Relaxed point defects in LuTaO4 (C2/c)

Each is one defect in a periodic cell, named by the atoms that it adds and removes. Nearby atoms may have rearranged, and its site needn't be the most stable one. Unless it was free, the lattice is the bulk crystal's, which may come from another functional.

O in place of one Lu atom (Lu9O41Ta10, charge -2, atomic moments summing to 0.9 μB), loosely relaxed in r2SCAN:
60
Lattice="7.0714 5.4154 3.8022 7.0714 -5.4154 3.8022 3.1529 5.4154 -7.5746" pbc="T T T"
O 4.173 5.046 -6.492
O 5.605 3.132 -5.083
O 6.013 5.834 -4.857
Lu 7.632 4.093 -4.819
Ta 4.189 4.325 -4.702
O 2.808 3.083 -4.414
O 7.357 2.153 -3.647
O 10.808 7.722 -3.156
O 11.182 5.102 -3.026
O 4.562 4.989 -2.942
Ta 5.875 0.881 -2.828
Ta 9.435 6.509 -2.82
O 7.692 4.949 -2.672
O 11.477 2.422 -2.586
O 4.649 2.242 -2.487
O 8.022 7.659 -2.425
O 7.472 2.221 -2.296
O 6.038 0.273 -0.99
Lu 11.232 3.914 -1.004
Lu 4.319 4.009 -0.954
Ta 14.642 4.333 -0.981
O 9.614 5.706 -1.047
Lu 7.818 -1.393 -0.931
O 2.532 0.365 -0.876
O 12.777 5.708 -0.895
Ta 7.817 4.284 -0.839
O 6.005 5.786 -0.766
O 9.512 0.227 -0.675
O 9.215 3.08 -0.74
O 13.274 3.099 -0.604
O 6.335 3.203 -0.439
O 4.02 2.28 0.565
O 11.092 2.278 0.718
O 4.437 -0.352 0.825
O 14.607 4.997 0.844
Ta 2.53 1.155 0.934
Ta 9.518 1.285 0.9
O 7.97 5.142 0.887
Lu 6.03 1.441 0.982
Lu 13.068 1.394 0.992
Lu 9.598 6.852 0.951
O 7.671 -0.297 1.06
O 11.316 5.043 1.074
O 8.034 2.295 1.441
O 9.368 -2.248 2.419
O 9.762 0.396 2.612
O 5.802 3.108 2.568
O 12.813 3.115 2.565
Ta 7.905 -1.131 2.777
O 6.476 -2.242 2.921
Lu 7.842 4.064 2.899
Ta 11.38 4.256 2.898
O 6.031 0.392 2.976
O 9.911 3.14 3.157
O 14.65 2.305 4.393
Lu 9.7 1.427 4.693
O 11.269 -0.326 4.812
Ta 13.189 1.189 4.789
O 11.72 2.326 4.996
O 13.222 0.26 6.448

O in place of one Lu atom (Lu9O41Ta10, charge -4, atomic moments summing to 0.9 μB), loosely relaxed in r2SCAN:
60
Lattice="7.0714 5.4154 3.8022 7.0714 -5.4154 3.8022 3.1529 5.4154 -7.5746" pbc="T T T"
O 4.133 4.981 -6.513
O 5.583 3.104 -5.079
O 5.93 5.823 -4.848
Ta 4.204 4.317 -4.7
Lu 7.678 3.859 -4.646
O 2.826 3.086 -4.413
O 10.748 7.599 -3.182
O 7.301 2.312 -3.118
O 11.293 5.056 -3.04
O 4.495 5.006 -2.925
Ta 6.022 1.062 -2.839
Ta 9.392 6.353 -2.828
O 9.04 4.189 -2.706
O 11.437 2.389 -2.572
O 7.265 5.075 -2.632
O 8.031 7.604 -2.466
O 4.574 2.227 -2.443
Lu 7.853 -1.422 -0.986
O 6.083 0.333 -1.02
Lu 11.156 3.91 -0.978
Lu 4.314 4.001 -0.954
Ta 14.59 4.298 -0.976
O 9.636 5.731 -0.986
O 2.469 0.342 -0.862
Ta 7.83 4.206 -0.903
O 12.788 5.772 -0.831
O 9.491 0.216 -0.712
O 9.156 2.922 -0.576
O 13.196 3.095 -0.584
O 6.35 3.137 -0.531
O 3.986 2.223 0.555
O 4.415 -0.412 0.849
O 11.052 2.272 0.761
O 7.958 5.037 0.842
O 14.631 4.962 0.832
Ta 2.49 1.112 0.948
Ta 9.464 1.273 0.861
O 7.695 -0.353 1.023
Lu 5.98 1.371 0.966
Lu 13.006 1.432 1.037
Lu 9.652 6.797 0.957
O 11.222 5.01 1.093
O 7.95 2.192 1.516
O 9.353 -2.26 2.418
O 5.731 3.057 2.533
O 6.565 -2.432 2.604
O 9.721 0.382 2.594
O 12.815 3.131 2.607
Ta 7.906 -1.155 2.752
O 6.019 0.276 2.923
Lu 7.793 3.986 2.878
Ta 11.35 4.269 2.878
O 12.938 0.385 3.138
O 9.893 3.129 3.164
O 14.746 2.217 4.24
Lu 9.665 1.382 4.682
O 11.096 -0.445 4.835
Ta 13.246 1.251 4.83
O 11.665 2.232 5.036
O 13.217 0.186 6.401

O in place of one Ta atom (Lu10O41Ta9, charge +1, atomic moments summing to 1.8 μB), loosely relaxed in r2SCAN:
60
Lattice="7.0714 5.4154 3.8022 7.0714 -5.4154 3.8022 3.1529 5.4154 -7.5746" pbc="T T T"
O 3.917 5.019 -6.529
O 5.454 3.05 -5.125
O 5.906 5.687 -4.893
Ta 4.082 4.274 -4.751
Lu 7.505 3.932 -4.732
O 2.665 3.098 -4.433
O 10.629 7.655 -3.283
O 7.327 2.224 -3.204
O 9.482 6.833 -3.22
O 8.341 7.612 -3.095
Ta 5.906 1.094 -2.782
Lu 9.393 1.398 -2.836
O 7.399 4.976 -2.77
O 11.4 4.99 -2.841
O 11.439 2.247 -2.481
O 4.521 2.303 -2.5
O 9.143 3.064 -1.336
Ta 7.767 4.292 -1.06
O 6.144 0.34 -1.024
Lu 4.296 4.008 -0.932
Lu 11.173 3.956 -0.894
Ta 14.599 4.332 -0.889
Lu 7.747 -1.338 -0.781
O 2.476 0.326 -0.823
O 9.374 0.329 -0.773
O 9.417 5.598 -0.826
O 12.897 5.691 -0.753
O 5.903 5.773 -0.829
O 6.332 3.134 -0.587
O 13.284 3.065 -0.553
O 4.041 2.295 0.627
O 10.979 2.286 0.663
O 4.5 -0.352 0.843
O 11.344 -0.35 0.827
O 7.908 5.113 0.781
Ta 2.641 1.109 0.937
Lu 13.003 1.311 0.924
Lu 6.112 1.493 0.908
O 14.857 4.998 0.891
Ta 9.547 1.135 0.992
Lu 9.542 6.903 1.004
O 7.679 -0.286 1.192
O 11.26 5.052 1.156
O 8.163 2.346 1.277
O 5.866 3.198 2.413
O 12.864 3.097 2.488
O 9.306 -2.283 2.553
O 9.721 0.353 2.747
Lu 7.922 4.067 2.772
Ta 11.399 4.215 2.899
Ta 7.929 -1.094 2.99
O 6.266 0.565 3.065
O 6.442 -2.187 3.234
O 9.913 3.116 3.23
O 14.567 2.333 4.453
Ta 13.157 1.14 4.724
Lu 9.681 1.339 4.781
O 11.351 -0.323 4.896
O 11.731 2.307 5.051
O 13.325 0.366 6.5

O in place of one Ta atom (Lu10O41Ta9, charge +3), loosely relaxed in r2SCAN:
60
Lattice="7.0714 5.4154 3.8022 7.0714 -5.4154 3.8022 3.1529 5.4154 -7.5746" pbc="T T T"
O 3.894 5.095 -6.508
O 5.494 3.11 -5.134
Lu 7.563 3.973 -4.865
O 5.848 5.784 -4.942
Ta 4.132 4.335 -4.734
O 2.719 3.125 -4.413
O 7.515 5.072 -2.959
O 10.485 7.74 -3.023
O 7.341 2.43 -2.937
Lu 9.4 1.372 -2.83
Lu 2.55 1.553 -2.761
O 9.41 7.013 -2.832
Ta 5.96 1.13 -2.749
O 11.46 2.431 -2.722
O 11.287 5.072 -2.703
O 8.341 7.744 -2.658
O 4.573 2.346 -2.504
Ta 7.73 4.081 -1.365
O 9.28 3.04 -1.327
O 6.179 0.322 -1.015
O 2.394 0.322 -0.876
Lu 4.29 4.06 -0.945
Ta 14.673 4.34 -0.927
O 5.984 5.733 -0.879
Lu 7.749 -1.363 -0.835
Lu 11.242 3.97 -0.8
O 12.96 5.783 -0.721
O 9.299 0.316 -0.633
O 6.289 3.147 -0.581
O 9.038 5.498 -0.571
O 13.311 3.111 -0.529
O 8.144 4.973 0.52
O 4.003 2.344 0.611
O 4.385 -0.308 0.752
O 11.382 -0.29 0.835
O 10.999 2.346 0.751
Ta 2.617 1.128 0.858
Lu 13.047 1.34 0.915
Lu 6.025 1.553 0.871
O 14.907 5.093 0.852
Ta 9.582 1.178 1.074
O 11.264 5.11 1.155
O 8.1 2.27 1.325
O 7.495 -0.444 1.399
O 9.359 -2.266 2.494
O 6.595 0.079 2.486
O 5.856 3.123 2.521
O 12.863 3.093 2.503
O 9.667 0.317 2.791
Lu 7.899 4.048 2.753
Ta 11.361 4.185 2.854
O 6.367 -2.378 3.244
O 9.861 3.09 3.205
Ta 7.917 -1.336 3.279
O 14.616 2.273 4.396
Ta 13.141 1.17 4.643
Lu 9.679 1.339 4.799
O 11.341 -0.291 4.877
O 11.725 2.343 4.963
O 13.418 0.314 6.355

O in place of one Ta atom (Lu10O41Ta9, charge -1, atomic moments summing to 1.7 μB), loosely relaxed in r2SCAN:
60
Lattice="7.0714 5.4154 3.8022 7.0714 -5.4154 3.8022 3.1529 5.4154 -7.5746" pbc="T T T"
O 3.982 5.041 -6.553
O 5.512 3.096 -5.116
O 5.937 5.726 -4.893
Lu 7.65 4.007 -4.742
Ta 4.145 4.319 -4.747
O 2.747 3.15 -4.343
O 7.348 2.26 -3.202
O 10.519 7.769 -3.06
O 11.35 5.018 -2.873
Ta 5.949 1.105 -2.79
Lu 9.416 1.403 -2.844
O 7.396 4.996 -2.753
O 9.408 7.028 -2.822
O 8.29 7.766 -2.616
O 4.54 2.288 -2.469
O 11.464 2.25 -2.427
O 9.144 3.076 -1.327
O 6.166 0.327 -1.032
Ta 7.753 4.295 -1.047
Lu 7.812 -1.361 -0.882
O 2.408 0.342 -0.869
Lu 4.247 3.999 -0.928
Lu 11.194 3.969 -0.908
Ta 14.678 4.297 -0.919
O 9.492 0.355 -0.844
O 9.443 5.598 -0.796
O 12.862 5.723 -0.754
O 5.883 5.79 -0.824
O 6.329 3.144 -0.596
O 13.301 3.093 -0.534
O 4.041 2.273 0.604
O 4.385 -0.367 0.749
O 10.983 2.304 0.675
O 11.38 -0.328 0.844
O 7.853 5.106 0.799
Ta 2.627 1.094 0.902
Lu 13.043 1.358 0.928
O 14.854 5.059 0.862
O 7.939 -0.312 1.034
Ta 9.551 1.1 0.983
Lu 6.11 1.408 0.964
Lu 9.538 6.943 1.027
O 11.238 5.06 1.147
O 8.16 2.315 1.296
O 5.855 3.141 2.437
O 9.263 -2.228 2.522
O 12.863 3.107 2.477
O 6.157 0.122 2.728
O 9.746 0.397 2.767
Lu 7.869 4.037 2.77
Ta 11.359 4.176 2.845
Ta 7.782 -1.009 2.948
O 6.519 -2.374 3.221
O 9.864 3.107 3.232
O 14.559 2.324 4.392
Ta 13.159 1.137 4.724
Lu 9.661 1.363 4.804
O 11.323 -0.325 4.893
O 11.735 2.311 5.038
O 13.298 0.328 6.501

O in place of one Ta atom (Lu10O41Ta9, charge -3), loosely relaxed in r2SCAN:
60
Lattice="7.0714 5.4154 3.8022 7.0714 -5.4154 3.8022 3.1529 5.4154 -7.5746" pbc="T T T"
O 4.016 5.09 -6.554
O 5.552 3.132 -5.091
O 5.933 5.766 -4.889
Ta 4.126 4.284 -4.773
Lu 7.674 4.014 -4.732
O 2.737 3.126 -4.318
O 7.341 2.281 -3.209
O 9.372 7.158 -2.978
O 10.627 7.916 -3.048
O 11.403 5.007 -2.921
Ta 5.963 1.109 -2.779
Lu 9.398 1.408 -2.821
O 7.401 5.034 -2.743
O 8.194 8.017 -2.724
O 4.522 2.264 -2.468
O 11.456 2.268 -2.45
O 9.122 3.047 -1.334
O 6.125 0.319 -0.99
Ta 7.84 4.388 -1.01
Lu 7.805 -1.415 -0.894
O 2.426 0.323 -0.885
O 9.502 0.332 -0.859
Lu 4.292 3.98 -0.924
Lu 11.129 4.021 -0.929
Ta 14.692 4.252 -0.839
O 9.467 5.499 -0.755
O 12.849 5.773 -0.749
O 13.232 3.132 -0.58
O 6.38 3.158 -0.616
O 4.053 2.248 0.583
O 10.991 2.283 0.644
O 4.334 -0.378 0.778
O 11.384 -0.364 0.817
Ta 2.613 1.098 0.899
Lu 13.084 1.401 0.916
O 7.641 5.06 0.891
O 14.777 5.119 0.922
O 8.024 -0.359 1.024
Ta 9.583 1.064 0.982
Lu 6.133 1.438 0.957
Lu 9.523 6.844 0.958
O 11.284 5.048 1.149
O 8.19 2.274 1.313
O 5.858 3.139 2.389
O 9.278 -2.26 2.523
O 12.845 3.107 2.491
O 6.185 0.05 2.637
O 9.818 0.393 2.77
Lu 7.863 3.997 2.815
Ta 7.809 -1.05 2.921
Ta 11.367 4.203 2.86
O 12.906 0.397 2.966
O 6.53 -2.391 3.245
O 9.896 3.099 3.217
O 14.53 2.273 4.402
Ta 13.138 1.055 4.762
Lu 9.625 1.388 4.813
O 11.345 -0.377 4.941
O 11.732 2.277 5.081
O 13.233 0.32 6.601

O in place of one Ta atom (Lu10O41Ta9, charge -5), loosely relaxed in r2SCAN:
60
Lattice="7.0714 5.4154 3.8022 7.0714 -5.4154 3.8022 3.1529 5.4154 -7.5746" pbc="T T T"
O 4.059 5.308 -6.6
O 5.561 3.146 -5.069
Ta 4.066 4.251 -4.919
O 5.879 5.795 -4.888
Lu 7.647 4.021 -4.721
O 2.668 3.125 -4.253
O 7.314 2.303 -3.211
O 11.485 4.895 -2.936
O 10.761 7.185 -2.913
O 7.746 8.133 -2.859
Ta 5.946 1.11 -2.787
Lu 9.376 1.426 -2.838
O 7.352 5.047 -2.77
O 10.529 8.61 -2.818
O 4.502 2.242 -2.452
O 11.391 2.333 -2.49
O 9.086 3.081 -1.365
O 6.049 0.3 -0.989
Lu 11.088 4.04 -0.956
Ta 7.8 4.421 -1.035
Lu 7.739 -1.523 -0.948
O 2.49 0.346 -0.877
O 9.467 0.311 -0.906
Lu 4.285 3.968 -0.923
O 13.129 3.116 -0.839
O 9.407 5.542 -0.811
O 12.847 5.745 -0.719
O 6.396 3.133 -0.621
Ta 14.746 4.026 -0.596
O 4.092 2.224 0.528
O 10.963 2.256 0.574
O 4.333 -0.372 0.84
O 11.289 -0.428 0.785
Ta 9.618 0.974 0.941
Ta 2.58 1.184 0.933
Lu 13.059 1.452 0.9
O 7.653 5.031 0.9
Lu 9.486 6.856 0.941
O 7.979 -0.379 1.004
Lu 6.162 1.409 0.963
O 14.768 5.202 0.989
O 11.233 5.033 1.113
O 8.239 2.229 1.306
O 5.924 3.045 2.415
O 9.244 -2.291 2.517
O 12.708 3.095 2.558
O 6.176 0.073 2.696
O 9.828 0.357 2.76
Lu 7.916 3.959 2.813
Ta 7.798 -1.051 2.919
Ta 11.317 4.287 2.889
O 12.911 0.357 2.952
O 6.501 -2.384 3.223
O 9.916 3.099 3.252
O 14.463 2.193 4.389
Ta 13.068 0.928 4.815
Lu 9.707 1.298 4.83
O 11.431 -0.453 4.96
O 11.752 2.234 5.16
O 13.222 0.224 6.651

O in place of one Ta atom (Lu10O41Ta9, charge +4, atomic moments summing to 2.6 μB), loosely relaxed in r2SCAN:
60
Lattice="7.0714 5.4154 3.8022 7.0714 -5.4154 3.8022 3.1529 5.4154 -7.5746" pbc="T T T"
O 3.876 5.129 -6.466
O 5.475 3.121 -5.107
Lu 7.482 3.961 -4.882
O 5.859 5.791 -4.947
Ta 4.12 4.35 -4.688
O 2.741 3.149 -4.339
O 7.533 5.081 -3.009
O 10.513 7.77 -3.047
O 7.343 2.448 -2.922
Lu 9.401 1.391 -2.833
O 9.403 7.031 -2.829
Ta 5.951 1.102 -2.733
Lu 2.584 1.6 -2.715
O 11.461 2.45 -2.74
O 11.27 5.082 -2.652
O 8.291 7.769 -2.618
O 4.599 2.349 -2.489
Ta 7.679 3.991 -1.485
O 9.312 3.088 -1.34
Lu 7.81 -1.427 -0.971
O 6.207 0.28 -1.018
Ta 14.686 4.352 -0.975
O 2.367 0.285 -0.874
Lu 4.291 4.089 -0.947
Lu 11.321 3.96 -0.78
O 6.11 5.696 -0.845
O 12.946 5.79 -0.716
O 9.271 0.337 -0.592
O 6.259 3.129 -0.625
O 13.329 3.122 -0.556
O 8.99 5.485 -0.52
O 8.268 4.83 0.438
O 3.98 2.349 0.597
O 4.374 -0.299 0.747
Ta 2.629 1.102 0.842
Lu 5.995 1.595 0.826
O 11.052 2.384 0.77
O 14.926 5.128 0.804
O 11.401 -0.243 0.87
Lu 13.127 1.365 0.91
Ta 9.623 1.229 1.074
O 11.275 5.117 1.164
O 8.087 2.264 1.292
O 7.378 -0.569 1.481
O 6.65 0.071 2.447
O 5.839 3.15 2.445
O 9.391 -2.281 2.536
O 12.866 3.054 2.546
O 9.541 0.282 2.758
Lu 7.841 3.992 2.881
Ta 11.361 4.153 2.856
O 9.855 3.057 3.167
O 6.338 -2.327 3.253
Ta 7.969 -1.423 3.397
O 14.631 2.267 4.426
Ta 13.096 1.231 4.639
O 11.32 -0.243 4.843
Lu 9.595 1.368 4.803
O 11.668 2.384 4.945
O 13.449 0.34 6.306

O in place of one Ta atom (Lu10O41Ta9, charge +2, atomic moments summing to 0.9 μB), loosely relaxed in r2SCAN:
60
Lattice="7.0714 5.4154 3.8022 7.0714 -5.4154 3.8022 3.1529 5.4154 -7.5746" pbc="T T T"
O 3.903 5.109 -6.49
O 5.52 3.126 -5.111
Lu 7.569 3.976 -4.863
O 5.875 5.797 -4.945
Ta 4.133 4.323 -4.718
O 2.74 3.136 -4.346
O 7.518 5.067 -2.959
O 10.525 7.79 -3.041
O 7.351 2.427 -2.936
Lu 9.402 1.374 -2.831
Lu 2.545 1.552 -2.751
O 9.405 7.038 -2.826
Ta 5.971 1.131 -2.748
O 11.453 2.427 -2.723
O 11.285 5.068 -2.703
O 8.285 7.79 -2.625
O 4.575 2.326 -2.482
Ta 7.727 4.083 -1.364
O 9.281 3.048 -1.335
O 6.186 0.303 -1.022
Lu 7.779 -1.416 -0.889
O 2.39 0.304 -0.869
Lu 4.289 4.06 -0.945
Ta 14.672 4.324 -0.944
O 5.981 5.735 -0.88
Lu 11.237 3.973 -0.801
O 12.93 5.797 -0.718
O 9.297 0.312 -0.647
O 6.291 3.148 -0.59
O 9.016 5.504 -0.559
O 13.286 3.126 -0.549
O 8.12 4.961 0.533
O 4.002 2.326 0.592
O 11.003 2.334 0.735
O 4.391 -0.31 0.754
O 11.396 -0.291 0.837
O 14.9 5.109 0.829
Ta 2.607 1.13 0.857
Lu 13.084 1.361 0.911
Lu 6.031 1.553 0.861
Ta 9.589 1.162 1.065
O 11.257 5.106 1.156
O 8.114 2.263 1.307
O 7.524 -0.456 1.383
O 9.357 -2.267 2.503
O 6.625 0.088 2.473
O 5.839 3.136 2.455
O 12.854 3.088 2.503
O 9.669 0.32 2.791
Lu 7.87 3.999 2.8
Ta 11.361 4.184 2.855
O 6.37 -2.369 3.249
O 9.868 3.088 3.208
Ta 7.921 -1.331 3.276
O 14.605 2.263 4.408
Ta 13.131 1.16 4.65
Lu 9.636 1.361 4.802
O 11.325 -0.292 4.877
O 11.719 2.334 4.98
O 13.422 0.311 6.364

O in place of one Ta atom (Lu10O41Ta9, charge -2, atomic moments summing to 0.9 μB), loosely relaxed in r2SCAN:
60
Lattice="7.0714 5.4154 3.8022 7.0714 -5.4154 3.8022 3.1529 5.4154 -7.5746" pbc="T T T"
O 3.984 5.048 -6.558
O 5.511 3.108 -5.13
O 5.932 5.741 -4.906
Ta 4.142 4.318 -4.753
Lu 7.666 4.009 -4.735
O 2.748 3.142 -4.349
O 7.343 2.25 -3.224
O 10.524 7.773 -3.048
O 11.404 5.009 -2.91
Ta 5.959 1.1 -2.774
Lu 9.402 1.41 -2.831
O 7.397 5.007 -2.753
O 9.401 7.012 -2.831
O 8.275 7.772 -2.611
O 4.535 2.271 -2.482
O 11.46 2.251 -2.437
O 9.124 3.041 -1.319
O 6.168 0.333 -1.002
Ta 7.841 4.383 -1.022
Lu 7.811 -1.374 -0.87
O 2.409 0.335 -0.888
Lu 4.29 3.987 -0.945
Lu 11.138 4.012 -0.93
Ta 14.662 4.317 -0.909
O 9.502 0.344 -0.848
O 9.468 5.516 -0.778
O 12.871 5.741 -0.757
O 6.373 3.18 -0.594
O 13.291 3.108 -0.532
O 4.043 2.271 0.594
O 10.98 2.311 0.662
O 4.365 -0.361 0.754
O 11.391 -0.332 0.828
Ta 2.619 1.1 0.883
Lu 13.038 1.366 0.918
O 14.819 5.048 0.896
O 7.672 5.102 0.882
O 7.979 -0.313 1.03
Ta 9.556 1.103 0.981
Lu 6.117 1.444 0.957
Lu 9.531 6.861 0.953
O 11.283 5.056 1.157
O 8.164 2.311 1.326
O 9.278 -2.234 2.507
O 5.831 3.14 2.46
O 12.863 3.114 2.48
O 6.179 0.098 2.689
O 9.797 0.411 2.751
Lu 7.839 4.041 2.781
Ta 7.809 -1.032 2.934
Ta 11.361 4.178 2.856
O 12.926 0.411 2.963
O 6.526 -2.376 3.233
O 9.859 3.114 3.233
O 14.555 2.313 4.391
Ta 13.165 1.102 4.734
Lu 9.684 1.365 4.794
O 11.331 -0.333 4.887
O 11.74 2.31 5.053
O 13.22 0.343 6.562

O in place of one Ta atom (Lu10O41Ta9, charge -4, atomic moments summing to 0.9 μB), loosely relaxed in r2SCAN:
60
Lattice="7.0714 5.4154 3.8022 7.0714 -5.4154 3.8022 3.1529 5.4154 -7.5746" pbc="T T T"
O 4.087 5.143 -6.54
O 5.486 3.069 -5.114
O 5.907 5.748 -4.863
Ta 4.084 4.253 -4.775
Lu 7.643 4.022 -4.713
O 2.652 3.143 -4.234
O 10.889 7.39 -3.377
O 7.306 2.305 -3.219
O 11.45 4.936 -2.917
Ta 5.944 1.117 -2.781
Lu 9.371 1.415 -2.832
O 7.363 5.045 -2.766
O 7.752 8.143 -2.839
O 10.29 8.464 -2.825
O 4.498 2.254 -2.468
O 11.394 2.261 -2.497
O 9.098 3.078 -1.36
O 6.055 0.307 -0.995
Lu 11.088 4.022 -0.955
Ta 7.814 4.423 -1.044
Lu 7.715 -1.488 -0.929
O 2.456 0.334 -0.862
O 9.498 0.309 -0.877
Lu 4.293 3.959 -0.896
O 13.125 3.088 -0.829
O 9.419 5.576 -0.849
O 12.862 5.71 -0.709
O 6.392 3.148 -0.619
Ta 14.713 4.036 -0.605
O 4.07 2.206 0.534
O 10.97 2.261 0.594
O 4.342 -0.381 0.836
O 11.338 -0.408 0.82
Ta 2.592 1.125 0.944
Lu 13.072 1.45 0.922
O 7.7 5.053 0.896
O 7.96 -0.344 1.02
Ta 9.592 1.02 0.965
Lu 6.149 1.405 0.966
O 14.781 5.208 0.983
Lu 9.48 6.846 0.959
O 11.215 5.046 1.112
O 8.223 2.268 1.272
O 5.891 3.068 2.387
O 9.252 -2.26 2.51
O 12.714 3.102 2.566
O 6.172 0.085 2.722
O 9.828 0.379 2.767
Lu 7.889 3.969 2.779
Ta 7.792 -1.052 2.931
Ta 11.31 4.277 2.879
O 12.929 0.367 2.976
O 6.499 -2.383 3.234
O 9.913 3.103 3.24
O 14.47 2.22 4.411
Ta 13.102 0.949 4.825
Lu 9.798 1.256 4.848
O 11.425 -0.434 4.975
O 11.759 2.235 5.17
O 13.279 0.229 6.654

O in place of one Ta atom (Lu10O41Ta9, charge -6, atomic moments summing to 0.9 μB), loosely relaxed in r2SCAN:
60
Lattice="7.0714 5.4154 3.8022 7.0714 -5.4154 3.8022 3.1529 5.4154 -7.5746" pbc="T T T"
O 4.362 5.222 -6.514
Ta 3.911 3.971 -5.073
O 5.644 3.279 -4.913
O 6.308 6.016 -4.862
Lu 7.669 4.074 -4.687
O 2.554 2.945 -4.25
O 7.361 2.269 -3.211
O 4.211 4.927 -3.178
O 11.455 5.002 -2.98
Ta 5.893 1.162 -2.871
O 7.634 7.888 -2.869
Lu 9.39 1.383 -2.832
O 11.052 7.963 -2.787
O 9.457 9.382 -2.816
O 7.342 4.963 -2.702
O 11.415 2.298 -2.474
O 4.444 2.246 -2.405
O 9.12 3.036 -1.348
O 6.011 0.301 -1.059
O 9.412 0.221 -0.966
Lu 11.116 4.078 -0.995
Ta 7.83 4.359 -0.986
Lu 4.297 3.93 -0.933
O 2.597 0.345 -0.836
O 13.146 3.294 -0.846
O 9.403 5.536 -0.842
O 5.816 5.7 -0.812
O 12.502 5.997 -0.793
O 6.421 3.08 -0.616
Ta 14.885 3.829 -0.489
O 10.962 2.193 0.507
O 4.163 2.251 0.504
O 4.463 -0.403 0.834
Ta 9.633 0.905 0.87
Lu 6.203 1.338 0.911
O 7.71 4.977 0.95
O 14.54 5.191 0.865
O 7.953 -0.447 0.959
Ta 2.68 1.206 0.999
Lu 12.954 1.302 0.955
Lu 9.436 6.753 0.991
O 11.2 4.995 1.079
O 8.288 2.154 1.302
O 6.044 2.954 2.362
O 9.243 -2.312 2.524
O 12.701 3.058 2.526
O 6.248 0.124 2.743
O 9.881 0.323 2.713
Lu 14.794 3.831 2.76
Ta 7.807 -1.064 2.896
Ta 11.351 4.307 2.866
Lu 7.92 3.927 2.984
O 9.979 3.081 3.217
O 6.514 -2.374 3.257
O 14.421 2.144 4.399
Lu 9.733 1.347 4.792
Ta 13.054 0.878 4.862
O 11.446 -0.447 5.046
O 11.752 2.202 5.198
O 13.348 0.234 6.681

Lu in place of one O atom (Lu11O39Ta10, charge +1), loosely relaxed in r2SCAN:
60
Lattice="7.0714 5.4154 3.8022 7.0714 -5.4154 3.8022 3.1529 5.4154 -7.5746" pbc="T T T"
O 4.01 5.043 -6.522
O 5.531 3.169 -5.069
O 5.914 5.724 -4.799
Lu 7.567 3.991 -4.689
Ta 4.089 4.332 -4.708
O 2.707 3.116 -4.423
O 7.296 2.287 -3.198
O 10.822 7.635 -3.18
Ta 5.934 1.05 -2.956
Ta 9.397 6.491 -2.865
Lu 9.364 1.416 -2.802
O 7.609 5.093 -2.74
O 4.56 2.306 -2.591
O 7.99 7.735 -2.567
O 11.474 2.246 -2.468
O 9.063 3.078 -1.269
O 6.005 0.375 -1.092
Lu 4.458 3.966 -1.137
O 9.559 5.735 -1.068
Lu 7.752 -1.417 -0.962
O 12.825 5.728 -0.991
O 2.482 0.328 -0.858
Ta 14.759 4.276 -0.901
Ta 7.733 4.355 -0.946
O 6.032 5.795 -0.857
O 9.489 0.335 -0.811
O 6.368 3.128 -0.574
O 13.132 3.211 -0.6
Lu 10.95 3.909 -0.646
O 3.947 2.298 0.642
O 10.895 2.264 0.75
O 7.915 5.114 0.839
O 4.411 -0.313 0.856
O 11.329 -0.296 0.868
Lu 6.102 1.443 0.919
Lu 12.999 1.491 0.943
O 14.736 5.128 0.878
O 7.785 -0.244 0.962
Ta 2.62 0.965 0.958
Lu 9.547 6.913 0.988
Ta 9.486 1.024 1.07
O 11.194 5.141 1.091
O 8.161 2.302 1.341
O 5.882 3.052 2.491
O 12.78 3.152 2.521
O 9.359 -2.199 2.55
Ta 7.698 -1.148 2.75
Lu 7.904 3.991 2.82
O 6.123 0.298 2.912
O 9.63 0.315 2.907
Ta 11.404 4.357 2.857
O 9.964 3.199 3.197
O 6.409 -2.367 3.261
O 14.57 2.353 4.484
Lu 9.764 1.686 4.74
Lu 9.601 -1.373 4.755
O 11.551 -0.339 4.812
Ta 13.188 1.103 4.774
O 11.81 2.331 5.09
O 13.337 0.309 6.562

Lu in place of one O atom (Lu11O39Ta10, charge +3), loosely relaxed in r2SCAN:
60
Lattice="7.0714 5.4154 3.8022 7.0714 -5.4154 3.8022 3.1529 5.4154 -7.5746" pbc="T T T"
O 4.027 5.065 -6.526
O 5.505 3.152 -5.059
O 5.933 5.728 -4.796
Lu 7.495 3.981 -4.654
Ta 4.068 4.321 -4.719
O 2.669 3.115 -4.431
O 7.265 2.268 -3.178
O 10.84 7.619 -3.169
Ta 5.873 1.07 -2.972
Ta 9.374 6.537 -2.886
Lu 9.359 1.423 -2.774
O 7.574 5.13 -2.716
O 4.525 2.323 -2.586
O 7.979 7.793 -2.647
O 11.489 2.264 -2.426
O 9.095 3.107 -1.261
Lu 4.495 3.991 -1.167
O 6.003 0.384 -1.133
O 9.588 5.745 -1.134
Lu 7.752 -1.376 -0.989
O 12.65 5.718 -0.985
Ta 7.758 4.365 -0.941
O 2.478 0.332 -0.848
O 9.51 0.348 -0.799
Ta 14.844 4.208 -0.827
O 5.977 5.811 -0.792
O 13.216 3.234 -0.707
O 6.381 3.153 -0.569
Lu 10.994 3.918 -0.626
O 3.933 2.315 0.591
O 10.939 2.286 0.745
O 11.369 -0.3 0.843
O 7.943 5.166 0.822
O 7.486 -2.97 0.864
O 4.425 -0.291 0.869
O 7.764 -0.201 0.9
Lu 6.123 1.452 0.885
O 14.778 5.123 0.862
Ta 2.633 0.941 0.967
Lu 13.002 1.469 0.97
Lu 9.544 6.909 0.987
Ta 9.529 1.048 1.078
O 11.151 5.125 1.114
O 8.192 2.314 1.333
Ta 7.56 -1.28 2.53
O 5.939 2.991 2.549
O 12.812 3.152 2.54
O 9.327 -2.17 2.575
Lu 7.966 3.995 2.811
O 6.208 0.221 2.938
O 9.772 0.336 2.883
Ta 11.417 4.347 2.874
O 9.987 3.193 3.216
O 6.309 -2.409 3.257
Lu 9.542 -1.438 4.64
Lu 9.767 1.659 4.75
Ta 13.19 1.119 4.811
O 11.46 -0.428 4.944
O 11.794 2.308 5.1
O 13.32 0.26 6.561
